Relaxed structures from a DFT study of an adlayer of dmpd on Ru(10-11)

They can include metastable forms and reference structures, such as a clean host or a free molecule. Learned potentials proposed many of the starting structures, and made any amorphous part.

A slab (C28H44Ru96), relaxed in rev-vdW-DF2 with the first 48 atoms held:
168
Lattice="12.7002 0 0 -2.2867 12.4927 0 0 0 27.5" pbc="T T F"
Ru -0.196 1.928 6
Ru 6.154 1.928 6
Ru 1.54 4.01 6
Ru 7.89 4.01 6
Ru 3.275 6.092 6
Ru 9.625 6.092 6
Ru -1.339 8.174 6
Ru 5.011 8.174 6
Ru 0.396 10.256 6
Ru 6.746 10.256 6
Ru 2.132 12.338 6
Ru 8.482 12.338 6
Ru 2.401 1.528 6.343
Ru 8.751 1.528 6.343
Ru 4.136 3.61 6.343
Ru 10.486 3.61 6.343
Ru -0.478 5.692 6.343
Ru 5.872 5.692 6.343
Ru 1.257 7.774 6.343
Ru 7.607 7.774 6.343
Ru 2.993 9.856 6.343
Ru 9.343 9.856 6.343
Ru -1.622 11.938 6.343
Ru 4.728 11.938 6.343
Ru 4.419 1.61 8.058
Ru 10.769 1.61 8.058
Ru -0.196 3.692 8.058
Ru 6.154 3.692 8.058
Ru 1.54 5.774 8.058
Ru 7.89 5.774 8.058
Ru 3.275 7.856 8.058
Ru 9.625 7.856 8.058
Ru -1.339 9.939 8.058
Ru 5.011 9.939 8.058
Ru 0.396 12.021 8.058
Ru 6.746 12.021 8.058
Ru 0.665 1.21 8.401
Ru 7.015 1.21 8.401
Ru 2.401 3.292 8.401
Ru 8.751 3.292 8.401
Ru 4.136 5.374 8.401
Ru 10.486 5.374 8.401
Ru -0.478 7.456 8.401
Ru 5.872 7.456 8.401
Ru 1.257 9.539 8.401
Ru 7.607 9.539 8.401
Ru 2.993 11.621 8.401
Ru 9.343 11.621 8.401
Ru 9.001 1.321 10.122
Ru 6.12 5.483 10.121
Ru 1.508 7.568 10.121
Ru -1.374 11.729 10.121
Ru 2.664 1.298 10.153
Ru 4.406 3.38 10.152
Ru 10.761 3.385 10.152
Ru -0.205 5.474 10.153
Ru 7.871 7.545 10.153
Ru 3.267 9.632 10.152
Ru 9.613 9.627 10.152
Ru 5.001 11.72 10.153
Ru 5.282 0.902 10.464
Ru 11.598 0.9 10.505
Ru 0.656 2.97 10.464
Ru 7.003 3.005 10.505
Ru 2.388 5.085 10.502
Ru 8.72 5.064 10.502
Ru 4.104 7.146 10.505
Ru 10.489 7.148 10.464
Ru 5.863 9.217 10.464
Ru -0.491 9.251 10.505
Ru 1.227 11.31 10.503
Ru 7.595 11.331 10.502
Ru 0.973 0.933 12.116
Ru 7.343 0.957 12.115
Ru 2.709 3.043 12.107
Ru 9.089 3.026 12.135
Ru 4.459 5.09 12.135
Ru 10.787 5.116 12.107
Ru -0.15 7.204 12.116
Ru 6.18 7.179 12.115
Ru 1.596 9.272 12.135
Ru 7.916 9.289 12.107
Ru 9.666 11.336 12.134
Ru 3.294 11.362 12.107
Ru 5.276 2.631 12.435
Ru 11.656 2.665 12.435
Ru 4.162 8.911 12.435
Ru 10.483 8.877 12.435
Ru 3.575 0.573 12.558
Ru 9.962 0.561 12.565
Ru 0.673 4.71 12.557
Ru 7.041 4.675 12.565
Ru 2.468 6.807 12.565
Ru 8.781 6.819 12.558
Ru -0.453 10.922 12.565
Ru 5.88 10.956 12.557
H 0.741 0.686 14.148
H 7.544 1.234 14.148
C 8.636 1.498 14.085
C 5.883 5.81 14.087
H 5.947 6.932 14.148
H 0.051 7.479 14.148
C 1.143 7.744 14.085
C -1.609 12.056 14.088
C 4.832 1.08 14.229
C 0.404 3.383 14.229
C 10.038 7.325 14.229
C 5.614 9.63 14.229
H 5.626 0.338 14.328
H 1.278 2.736 14.327
H 10.832 6.583 14.328
H 6.488 8.984 14.325
H 8.768 2.547 14.411
H 4.876 5.49 14.415
H 1.276 8.792 14.412
H 10.084 11.737 14.416
H 5.168 2.108 14.525
H 12.156 2.865 14.526
C 1.821 5.367 14.499
C 8.344 5.573 14.499
H 10.374 8.353 14.525
H 4.665 9.112 14.526
C 7.03 11.615 14.498
C 0.851 11.82 14.499
C 9.59 0.551 14.662
C 3.5 0.724 14.689
H 2.693 4.715 14.663
C 0.513 4.758 14.688
H 9.142 4.833 14.662
C 6.989 5.043 14.663
C 2.096 6.795 14.662
C 8.706 6.97 14.689
C 5.721 11.005 14.688
H 7.902 10.964 14.664
H 1.65 11.081 14.662
C -0.503 11.29 14.663
H 2.987 2.66 15.529
H 11.217 4.912 15.526
H 8.195 8.904 15.53
H 3.725 11.158 15.525
C 2.826 1.588 15.724
H 10.735 2.078 15.677
H 5.698 3.639 15.681
C -0.459 5.264 15.722
C 8.032 7.833 15.724
H 3.245 8.321 15.676
H -1.793 9.884 15.68
C 4.749 11.51 15.722
H 7.025 0.11 15.831
H 11.445 0.443 15.805
C 10.502 1.008 15.771
H 1.75 1.402 15.832
H 7.436 3.24 15.807
C 6.708 4.064 15.773
H -0.47 6.356 15.83
H 3.951 6.684 15.807
C 3.009 7.251 15.771
H 6.956 7.648 15.831
H -0.055 9.487 15.807
C -0.784 10.311 15.772
H 9.999 0.863 16.746
H 3.291 1.361 16.702
H 6.759 4.587 16.747
H -0.153 4.848 16.7
H 2.504 7.109 16.746
H 8.496 7.604 16.702
H -0.734 10.833 16.747
H 5.055 11.094 16.7

A slab (C28H44Ru96), relaxed in rev-vdW-DF2 with the first 48 atoms held:
168
Lattice="12.7002 0 0 -2.2867 12.4927 0 0 0 27.5" pbc="T T F"
Ru -0.196 1.928 6
Ru 6.154 1.928 6
Ru 1.54 4.01 6
Ru 7.89 4.01 6
Ru 3.275 6.092 6
Ru 9.625 6.092 6
Ru -1.339 8.174 6
Ru 5.011 8.174 6
Ru 0.396 10.256 6
Ru 6.746 10.256 6
Ru 2.132 12.338 6
Ru 8.482 12.338 6
Ru 2.401 1.528 6.343
Ru 8.751 1.528 6.343
Ru 4.136 3.61 6.343
Ru 10.486 3.61 6.343
Ru -0.478 5.692 6.343
Ru 5.872 5.692 6.343
Ru 1.257 7.774 6.343
Ru 7.607 7.774 6.343
Ru 2.993 9.856 6.343
Ru 9.343 9.856 6.343
Ru -1.622 11.938 6.343
Ru 4.728 11.938 6.343
Ru 4.419 1.61 8.058
Ru 10.769 1.61 8.058
Ru -0.196 3.692 8.058
Ru 6.154 3.692 8.058
Ru 1.54 5.774 8.058
Ru 7.89 5.774 8.058
Ru 3.275 7.856 8.058
Ru 9.625 7.856 8.058
Ru -1.339 9.939 8.058
Ru 5.011 9.939 8.058
Ru 0.396 12.021 8.058
Ru 6.746 12.021 8.058
Ru 0.665 1.21 8.401
Ru 7.015 1.21 8.401
Ru 2.401 3.292 8.401
Ru 8.751 3.292 8.401
Ru 4.136 5.374 8.401
Ru 10.486 5.374 8.401
Ru -0.478 7.456 8.401
Ru 5.872 7.456 8.401
Ru 1.257 9.539 8.401
Ru 7.607 9.539 8.401
Ru 2.993 11.621 8.401
Ru 9.343 11.621 8.401
Ru 2.671 1.302 10.145
Ru 9.022 1.295 10.144
Ru 4.398 3.378 10.142
Ru 10.761 3.395 10.142
Ru -0.207 5.466 10.145
Ru 6.149 5.467 10.144
Ru 1.528 7.542 10.144
Ru 7.878 7.548 10.145
Ru 3.268 9.641 10.142
Ru 9.604 9.624 10.142
Ru -1.344 11.713 10.144
Ru 4.999 11.713 10.145
Ru 5.303 0.914 10.464
Ru 11.604 0.889 10.487
Ru 0.648 2.947 10.464
Ru 7.013 3 10.487
Ru 2.373 5.047 10.483
Ru 8.755 5.085 10.483
Ru 4.11 7.136 10.487
Ru 10.51 7.16 10.464
Ru -0.48 9.247 10.487
Ru 5.855 9.194 10.464
Ru 1.262 11.331 10.483
Ru 7.58 11.293 10.483
Ru 0.981 0.916 12.132
Ru 7.361 0.952 12.132
Ru 9.066 3.044 12.115
Ru 4.437 5.109 12.115
Ru -0.133 7.198 12.132
Ru 6.188 7.163 12.132
Ru 1.573 9.29 12.115
Ru 9.644 11.355 12.115
Ru 2.695 3.012 12.174
Ru 10.815 5.135 12.174
Ru 7.902 9.258 12.174
Ru 3.321 11.382 12.174
Ru 5.269 2.642 12.388
Ru 11.642 2.669 12.388
Ru 4.149 8.916 12.388
Ru 10.476 8.888 12.387
Ru 3.598 0.573 12.556
Ru 9.984 0.554 12.596
Ru 0.677 4.686 12.556
Ru 7.052 4.655 12.597
Ru 2.49 6.8 12.596
Ru 8.805 6.819 12.556
Ru -0.442 10.901 12.597
Ru 5.884 10.932 12.556
C 8.523 1.665 14.038
C 5.696 5.89 14.038
C 1.03 7.912 14.038
C -1.798 12.136 14.038
H 0.752 0.722 14.213
H 7.51 1.212 14.213
H 8.463 2.748 14.231
H 2.591 3.29 14.204
C 1.492 3.564 14.2
H 10.522 5.186 14.203
H 4.62 5.754 14.231
C 10.055 6.219 14.199
H 5.958 6.969 14.213
H 0.017 7.459 14.213
H 0.971 8.994 14.231
H 7.798 9.537 14.204
C 6.699 9.811 14.199
H 3.029 11.433 14.204
H 9.827 12 14.231
C 2.562 12.465 14.199
C 3.467 0.045 14.634
H 5.532 0.718 14.614
H 0.881 2.759 14.615
C 1.171 4.91 14.634
C 8.674 6.292 14.634
H 10.738 6.964 14.614
H 6.088 9.005 14.614
C 6.378 11.156 14.634
C 9.666 1.03 14.678
C 6.527 4.881 14.679
C 7.938 5.015 14.655
C 2.295 5.863 14.655
C 2.172 7.276 14.678
C -0.966 11.128 14.679
C 0.445 11.261 14.655
C 7.502 12.11 14.655
H 10.838 2.825 14.894
H 4.972 3.404 14.893
H 3.345 9.071 14.894
H 10.179 9.65 14.894
H 8.496 4.195 15.127
H 3.202 5.462 15.127
H 1.003 10.441 15.127
H 8.409 11.709 15.127
C 10.629 1.89 15.448
C 5.854 3.779 15.448
C 3.135 8.136 15.448
C -1.639 10.026 15.448
H 11.579 1.369 15.635
H 3.67 1.963 15.649
H 6.537 2.938 15.637
H -0.681 4.37 15.646
H 4.086 7.615 15.635
H 8.874 8.21 15.647
H -0.955 9.184 15.636
H 4.526 10.615 15.646
C 3.124 1.016 15.746
C 0.154 5.074 15.746
C 8.33 7.262 15.746
C 5.362 11.319 15.746
H 2.049 1.241 15.794
H -0.256 6.092 15.796
H 7.255 7.486 15.794
H 4.951 12.338 15.796
H 10.2 2.172 16.429
H 5.498 4.151 16.428
H 2.706 8.418 16.429
H 10.706 10.397 16.429
H 3.401 0.563 16.718
H 0.648 4.878 16.718
H 8.609 6.811 16.718
H 5.856 11.123 16.718

A slab (C28H44Ru96), relaxed in rev-vdW-DF2 with the first 48 atoms held:
168
Lattice="12.7002 0 0 -2.2867 12.4927 0 0 0 27.5" pbc="T T F"
Ru -0.196 1.928 6
Ru 6.154 1.928 6
Ru 1.54 4.01 6
Ru 7.89 4.01 6
Ru 3.275 6.092 6
Ru 9.625 6.092 6
Ru -1.339 8.174 6
Ru 5.011 8.174 6
Ru 0.396 10.256 6
Ru 6.746 10.256 6
Ru 2.132 12.338 6
Ru 8.482 12.338 6
Ru 2.401 1.528 6.343
Ru 8.751 1.528 6.343
Ru 4.136 3.61 6.343
Ru 10.486 3.61 6.343
Ru -0.478 5.692 6.343
Ru 5.872 5.692 6.343
Ru 1.257 7.774 6.343
Ru 7.607 7.774 6.343
Ru 2.993 9.856 6.343
Ru 9.343 9.856 6.343
Ru -1.622 11.938 6.343
Ru 4.728 11.938 6.343
Ru 4.419 1.61 8.058
Ru 10.769 1.61 8.058
Ru -0.196 3.692 8.058
Ru 6.154 3.692 8.058
Ru 1.54 5.774 8.058
Ru 7.89 5.774 8.058
Ru 3.275 7.856 8.058
Ru 9.625 7.856 8.058
Ru -1.339 9.939 8.058
Ru 5.011 9.939 8.058
Ru 0.396 12.021 8.058
Ru 6.746 12.021 8.058
Ru 0.665 1.21 8.401
Ru 7.015 1.21 8.401
Ru 2.401 3.292 8.401
Ru 8.751 3.292 8.401
Ru 4.136 5.374 8.401
Ru 10.486 5.374 8.401
Ru -0.478 7.456 8.401
Ru 5.872 7.456 8.401
Ru 1.257 9.539 8.401
Ru 7.607 9.539 8.401
Ru 2.993 11.621 8.401
Ru 9.343 11.621 8.401
Ru 9.024 1.296 10.141
Ru 10.762 3.398 10.142
Ru -0.203 5.476 10.116
Ru 6.124 5.482 10.121
Ru 1.53 7.542 10.141
Ru 3.268 9.644 10.142
Ru -1.37 11.728 10.121
Ru 5.004 11.722 10.116
Ru 2.682 1.301 10.185
Ru 4.409 3.375 10.156
Ru 7.889 7.548 10.185
Ru 9.616 9.621 10.156
Ru 5.29 0.906 10.468
Ru 11.611 0.889 10.484
Ru 0.658 2.947 10.469
Ru 7.007 3.002 10.497
Ru 2.381 5.045 10.485
Ru 8.715 5.073 10.497
Ru 4.118 7.136 10.484
Ru 10.496 7.153 10.468
Ru -0.487 9.249 10.497
Ru 5.865 9.193 10.469
Ru 1.221 11.319 10.497
Ru 7.588 11.291 10.485
Ru 0.977 0.926 12.136
Ru 7.369 0.957 12.121
Ru 9.073 3.034 12.121
Ru 4.446 5.096 12.119
Ru 10.831 5.106 12.11
Ru -0.125 7.204 12.121
Ru 6.183 7.173 12.136
Ru 1.58 9.28 12.121
Ru 9.652 11.342 12.119
Ru 3.338 11.353 12.11
Ru 2.683 3.046 12.167
Ru 7.889 9.292 12.166
Ru 5.299 2.645 12.432
Ru 11.655 2.677 12.388
Ru 4.161 8.924 12.388
Ru 10.506 8.892 12.432
Ru 0.66 4.732 12.539
Ru 5.867 10.979 12.539
Ru 3.631 0.564 12.599
Ru 10.011 0.558 12.584
Ru 7.024 4.683 12.566
Ru 2.518 6.804 12.585
Ru 8.837 6.811 12.599
Ru -0.47 10.93 12.566
H 0.964 0.746 14.147
C 8.647 1.776 14.053
H 2.583 3.373 14.129
C 6.042 5.864 14.135
H 6.168 6.991 14.146
C 1.149 8.022 14.052
H 7.786 9.617 14.13
C -1.449 12.111 14.136
C 4.965 1.099 14.246
H 8.635 2.878 14.227
C 1.481 3.659 14.167
C 10.169 7.347 14.247
H 1.136 9.124 14.224
C 6.684 9.905 14.168
H 5.77 0.356 14.336
H 7.635 1.381 14.281
H 10.975 6.604 14.339
H 0.138 7.626 14.279
H 5.302 2.128 14.538
H 5.053 5.597 14.524
C 8.505 5.592 14.498
H 10.505 8.377 14.539
C 1.014 11.838 14.498
H 10.261 11.844 14.525
H 0.875 2.862 14.601
H 9.31 4.85 14.627
C 1.221 5.011 14.616
C 2.375 5.928 14.632
H 6.077 9.109 14.602
H 1.818 11.096 14.626
C 6.426 11.257 14.616
C 7.582 12.172 14.631
C 3.653 0.728 14.744
C 9.794 1.1 14.653
C 7.145 5.074 14.675
C 8.857 6.976 14.744
C 2.297 7.349 14.653
C -0.347 11.321 14.676
H 11.046 2.854 14.801
H 3.548 9.104 14.799
H 3.298 5.498 15.045
H 8.505 11.739 15.041
C 10.826 1.926 15.369
C 3.327 8.177 15.369
H 11.761 1.368 15.52
H -0.724 4.614 15.517
H 4.262 7.621 15.523
H 4.48 10.864 15.515
H 5.848 3.695 15.732
C 0.18 5.21 15.701
H -1.643 9.942 15.733
C 5.385 11.458 15.701
H 7.375 0.019 15.806
H 3.266 2.579 15.827
C 6.851 4.138 15.822
H -0.118 6.263 15.806
H 8.467 8.825 15.829
C -0.641 10.385 15.823
H 1.907 1.422 15.887
C 3 1.513 15.854
H 7.585 3.324 15.912
H 7.108 7.668 15.885
C 8.202 7.759 15.853
H 0.094 9.572 15.913
H 10.452 2.238 16.363
H 2.95 8.492 16.361
H 0.604 4.901 16.677
H 5.807 11.148 16.676
H 3.386 1.108 16.808
H 6.878 4.706 16.772
H 8.585 7.353 16.808
H -0.614 10.954 16.773

A slab (C28H44Ru96), relaxed in rev-vdW-DF2 with the first 48 atoms held:
168
Lattice="12.7002 0 0 -2.2867 12.4927 0 0 0 27.5" pbc="T T F"
Ru -0.196 1.928 6
Ru 6.154 1.928 6
Ru 1.54 4.01 6
Ru 7.89 4.01 6
Ru 3.275 6.092 6
Ru 9.625 6.092 6
Ru -1.339 8.174 6
Ru 5.011 8.174 6
Ru 0.396 10.256 6
Ru 6.746 10.256 6
Ru 2.132 12.338 6
Ru 8.482 12.338 6
Ru 2.401 1.528 6.343
Ru 8.751 1.528 6.343
Ru 4.136 3.61 6.343
Ru 10.486 3.61 6.343
Ru -0.478 5.692 6.343
Ru 5.872 5.692 6.343
Ru 1.257 7.774 6.343
Ru 7.607 7.774 6.343
Ru 2.993 9.856 6.343
Ru 9.343 9.856 6.343
Ru -1.622 11.938 6.343
Ru 4.728 11.938 6.343
Ru 4.419 1.61 8.058
Ru 10.769 1.61 8.058
Ru -0.196 3.692 8.058
Ru 6.154 3.692 8.058
Ru 1.54 5.774 8.058
Ru 7.89 5.774 8.058
Ru 3.275 7.856 8.058
Ru 9.625 7.856 8.058
Ru -1.339 9.939 8.058
Ru 5.011 9.939 8.058
Ru 0.396 12.021 8.058
Ru 6.746 12.021 8.058
Ru 0.665 1.21 8.401
Ru 7.015 1.21 8.401
Ru 2.401 3.292 8.401
Ru 8.751 3.292 8.401
Ru 4.136 5.374 8.401
Ru 10.486 5.374 8.401
Ru -0.478 7.456 8.401
Ru 5.872 7.456 8.401
Ru 1.257 9.539 8.401
Ru 7.607 9.539 8.401
Ru 2.993 11.621 8.401
Ru 9.343 11.621 8.401
Ru 9.023 1.296 10.14
Ru 10.761 3.398 10.141
Ru -0.203 5.476 10.116
Ru 6.124 5.482 10.121
Ru 1.53 7.543 10.14
Ru 3.268 9.645 10.141
Ru -1.37 11.728 10.121
Ru 5.004 11.723 10.116
Ru 2.682 1.302 10.185
Ru 4.409 3.375 10.156
Ru 7.888 7.548 10.185
Ru 9.616 9.622 10.156
Ru 5.29 0.907 10.468
Ru 11.612 0.89 10.484
Ru 0.658 2.948 10.468
Ru 7.006 3.003 10.496
Ru 2.381 5.045 10.486
Ru 8.715 5.073 10.497
Ru 4.118 7.136 10.484
Ru 10.497 7.153 10.468
Ru -0.487 9.249 10.496
Ru 5.865 9.194 10.468
Ru 1.221 11.319 10.497
Ru 7.588 11.292 10.486
Ru 0.976 0.927 12.136
Ru 7.369 0.957 12.12
Ru 9.073 3.035 12.12
Ru 4.446 5.096 12.119
Ru 10.831 5.106 12.11
Ru -0.125 7.204 12.12
Ru 6.183 7.173 12.136
Ru 1.58 9.281 12.12
Ru 9.652 11.342 12.119
Ru 3.338 11.353 12.11
Ru 2.683 3.046 12.167
Ru 7.889 9.292 12.167
Ru 5.299 2.645 12.432
Ru 11.654 2.678 12.387
Ru 4.161 8.924 12.388
Ru 10.506 8.891 12.432
Ru 0.661 4.732 12.539
Ru 5.867 10.979 12.54
Ru 3.631 0.564 12.598
Ru 10.011 0.559 12.584
Ru 7.024 4.684 12.565
Ru 2.517 6.805 12.584
Ru 8.837 6.811 12.599
Ru -0.469 10.93 12.565
H 0.962 0.75 14.142
C 8.644 1.776 14.051
H 2.584 3.373 14.129
C 6.039 5.868 14.131
H 6.168 6.996 14.142
C 1.15 8.022 14.052
H 7.792 9.62 14.129
C -1.454 12.115 14.13
C 4.963 1.094 14.248
H 8.629 2.878 14.224
C 1.482 3.661 14.168
C 10.17 7.34 14.248
H 1.135 9.123 14.224
C 6.69 9.908 14.168
H 5.767 0.35 14.34
H 7.633 1.378 14.278
H 10.974 6.596 14.339
H 0.139 7.623 14.278
H 5.301 2.123 14.54
H 5.048 5.604 14.519
C 8.5 5.589 14.498
H 10.508 8.369 14.54
C 1.007 11.835 14.497
H 10.255 11.852 14.518
H 0.876 2.865 14.604
H 9.303 4.845 14.628
C 1.223 5.013 14.616
C 2.378 5.93 14.632
H 6.084 9.112 14.604
H 1.809 11.091 14.627
C 6.431 11.26 14.616
C 7.585 12.177 14.632
C 3.649 0.725 14.743
C 9.794 1.105 14.651
C 7.138 5.076 14.674
C 8.856 6.972 14.743
C 2.3 7.35 14.652
C -0.356 11.323 14.674
H 11.041 2.862 14.788
H 3.545 9.109 14.796
H 3.3 5.499 15.045
H 8.508 11.746 15.046
C 10.826 1.935 15.36
C 3.33 8.18 15.364
H 11.764 1.381 15.508
H -0.724 4.622 15.516
H 4.268 7.626 15.512
H 4.486 10.866 15.518
H 5.833 3.702 15.726
C 0.184 5.213 15.702
H -1.661 9.949 15.726
C 5.392 11.459 15.703
H 7.383 0.02 15.811
H 3.262 2.576 15.827
C 6.838 4.141 15.819
H -0.11 6.267 15.811
H 8.469 8.822 15.828
C -0.656 10.387 15.819
H 1.9 1.421 15.882
C 2.994 1.51 15.852
H 7.569 3.324 15.91
H 7.108 7.668 15.883
C 8.202 7.757 15.852
H 0.074 9.57 15.91
H 10.456 2.249 16.355
H 2.958 8.491 16.36
H 0.606 4.898 16.677
H 5.816 11.146 16.677
H 3.376 1.103 16.807
H 6.865 4.707 16.77
H 8.584 7.35 16.807
H -0.629 10.954 16.77

A slab (C35H55Ru96), relaxed in rev-vdW-DF2 with the first 48 atoms held:
186
Lattice="12.7002 0 0 -2.2867 12.4927 0 0 0 27.5" pbc="T T F"
Ru -0.196 1.928 6
Ru 6.154 1.928 6
Ru 1.54 4.01 6
Ru 7.89 4.01 6
Ru 3.275 6.092 6
Ru 9.625 6.092 6
Ru -1.339 8.174 6
Ru 5.011 8.174 6
Ru 0.396 10.256 6
Ru 6.746 10.256 6
Ru 2.132 12.338 6
Ru 8.482 12.338 6
Ru 2.401 1.528 6.343
Ru 8.751 1.528 6.343
Ru 4.136 3.61 6.343
Ru 10.486 3.61 6.343
Ru -0.478 5.692 6.343
Ru 5.872 5.692 6.343
Ru 1.257 7.774 6.343
Ru 7.607 7.774 6.343
Ru 2.993 9.856 6.343
Ru 9.343 9.856 6.343
Ru -1.622 11.938 6.343
Ru 4.728 11.938 6.343
Ru 4.419 1.61 8.058
Ru 10.769 1.61 8.058
Ru -0.196 3.692 8.058
Ru 6.154 3.692 8.058
Ru 1.54 5.774 8.058
Ru 7.89 5.774 8.058
Ru 3.275 7.856 8.058
Ru 9.625 7.856 8.058
Ru -1.339 9.939 8.058
Ru 5.011 9.939 8.058
Ru 0.396 12.021 8.058
Ru 6.746 12.021 8.058
Ru 0.665 1.21 8.401
Ru 7.015 1.21 8.401
Ru 2.401 3.292 8.401
Ru 8.751 3.292 8.401
Ru 4.136 5.374 8.401
Ru 10.486 5.374 8.401
Ru -0.478 7.456 8.401
Ru 5.872 7.456 8.401
Ru 1.257 9.539 8.401
Ru 7.607 9.539 8.401
Ru 2.993 11.621 8.401
Ru 9.343 11.621 8.401
Ru 2.681 1.3 10.137
Ru 9.013 1.304 10.145
Ru 4.392 3.388 10.131
Ru 10.757 3.373 10.147
Ru -0.212 5.475 10.112
Ru 7.848 7.567 10.116
Ru 9.611 9.651 10.126
Ru -1.341 11.716 10.116
Ru 4.988 11.697 10.118
Ru 6.127 5.502 10.155
Ru 1.526 7.56 10.171
Ru 3.249 9.634 10.168
Ru 5.296 0.92 10.475
Ru 11.645 0.9 10.456
Ru 0.661 2.988 10.474
Ru 7.007 2.99 10.479
Ru 2.385 5.08 10.498
Ru 8.755 5.058 10.452
Ru 10.429 7.132 10.491
Ru 4.107 7.179 10.536
Ru -0.503 9.194 10.486
Ru 5.88 9.231 10.515
Ru 1.24 11.305 10.489
Ru 7.596 11.323 10.492
Ru 1.038 0.943 12.107
Ru 9.056 3.044 12.132
Ru 2.701 3.055 12.142
Ru 4.422 5.118 12.146
Ru -0.186 7.212 12.125
Ru 1.545 9.259 12.15
Ru 7.931 9.296 12.144
Ru 9.713 11.338 12.105
Ru 3.271 11.39 12.124
Ru 7.305 0.975 12.213
Ru 10.753 5.085 12.185
Ru 6.209 7.228 12.229
Ru 11.716 2.645 12.42
Ru 5.279 2.657 12.37
Ru 0.647 4.715 12.396
Ru 6.976 4.722 12.436
Ru 8.749 6.724 12.411
Ru 5.874 10.993 12.399
Ru 10.009 0.511 12.548
Ru -0.456 10.969 12.512
Ru 3.666 0.598 12.649
Ru 2.347 6.726 12.62
Ru 10.481 8.876 12.577
Ru 4.149 8.988 12.691
C -0.839 5.875 13.879
C 2.202 1.761 14.045
H 4.461 5.165 13.985
H -0.55 6.987 13.975
H 4.02 7.15 14.008
H 7.998 8.878 14.039
C 11.411 1.233 14.115
H 9.241 2.8 14.131
C 5.633 5.245 14.055
H 1.18 1.327 14.158
C 9.046 1.68 14.151
C 9.09 9.219 14.178
H 1.327 9.59 14.165
C 0.245 9.87 14.201
C 4.929 12.468 14.164
C 7.645 1.343 14.32
H 11.716 2.365 14.273
H 2.124 2.849 14.288
C 9.546 6.754 14.336
C 4.985 7.615 14.316
H -0.064 5.251 14.389
C 10.517 5.653 14.365
H 5.7 11.688 14.377
H 12.224 0.599 14.476
C 5.982 6.601 14.51
C 9.974 8.147 14.613
H -0.37 9.065 14.581
C -0.032 11.223 14.605
C 1.116 12.138 14.594
H 3.953 12.227 14.587
C 10.132 0.895 14.679
C 3.277 1.059 14.749
H 5.816 2.41 14.741
C 3.56 9.515 14.732
H 9.129 10.161 14.734
H 5.833 4.469 14.803
H 8.654 6.458 14.895
C 1.902 6.734 14.915
C 4.853 8.92 14.875
H 7.321 3.317 15.04
H 1.05 7.423 14.99
H 2.679 8.933 14.985
C 6.85 2.328 15.11
H 3.486 10.541 15.089
H 2.023 11.722 15.051
H 3.287 4.241 15.248
H 2.803 7.264 15.23
H 6.879 9.683 15.291
H 10.953 3.772 15.404
H 9.233 4.276 15.432
C 10.273 4.631 15.448
H 10.646 11.105 15.435
C 5.88 9.603 15.734
C -1.074 11.538 15.66
H 1.085 0.129 15.787
H 4.268 2.702 15.839
C 6.742 6.638 15.823
H 8.262 11.593 15.843
C 10.029 0.065 15.928
C 3.951 1.663 15.949
C 1.772 5.617 15.872
H 7.324 5.718 15.975
H 7.407 7.5 15.955
H -1.075 7.728 16.002
C 10.678 8.286 15.953
H 5.533 10.606 16.005
C 3.026 4.846 16.128
H 6.811 2.038 16.177
H 10.881 9.317 16.246
H 6.701 12.37 16.215
H 4.808 1.054 16.266
H 3.863 5.548 16.282
H 1.08 2.699 16.412
H 10.424 5.12 16.429
H -0.158 6.135 16.518
C 0.644 5.395 16.608
H 5.994 6.678 16.638
H -0.739 11.151 16.642
H 10.017 7.846 16.726
H 5.976 9.046 16.68
H 10.506 0.623 16.755
H 3.215 1.637 16.775
H 2.943 4.188 17
C 0.641 3.033 17.354
C 0.366 4.335 17.575
H 0.413 2.268 18.101
H 11.452 5.343 18.597
C -0.331 4.779 18.837
H 0.309 5.463 19.418
H -0.606 3.928 19.474
